Relaxed surfaces of GeAsSe (Pnna)

Miller indices refer to the conventional cell with roughly a = 5.1 Å, b = 10.1 Å, c = 11.7 Å. A slab's termination, or an adsorbate's site, needn't be the most stable one. Unless it was free, the lattice is the bulk crystal's, which may come from another functional.

A (001) slab (8 As, 8 Ge and 8 Se atoms), relaxed in r2SCAN+D4:
24
Lattice="5.0857 0 0 0 10.202 0 0 0 23.2377" pbc="T T F"
Se 0.355 1.6 6.924
Se 2.187 8.602 6.924
As 2.939 4.237 7.206
As 4.69 5.965 7.206
Ge 1.271 0 8.392
Ge 4.044 2.554 8.601
Ge 3.584 7.648 8.601
Ge 1.271 5.101 8.815
As 2.942 0.866 9.998
As 4.687 9.336 9.998
Se 0.35 3.503 10.282
Se 2.193 6.699 10.282
Se 2.893 3.503 12.956
Se 4.736 6.699 12.956
As 0.399 0.866 13.24
As 2.144 9.336 13.24
Ge 3.814 5.101 14.422
Ge 1.501 2.554 14.637
Ge 1.042 7.648 14.637
Ge 3.814 0 14.846
As 0.396 4.237 16.032
As 2.147 5.965 16.032
Se 2.898 1.6 16.314
Se 4.73 8.602 16.314
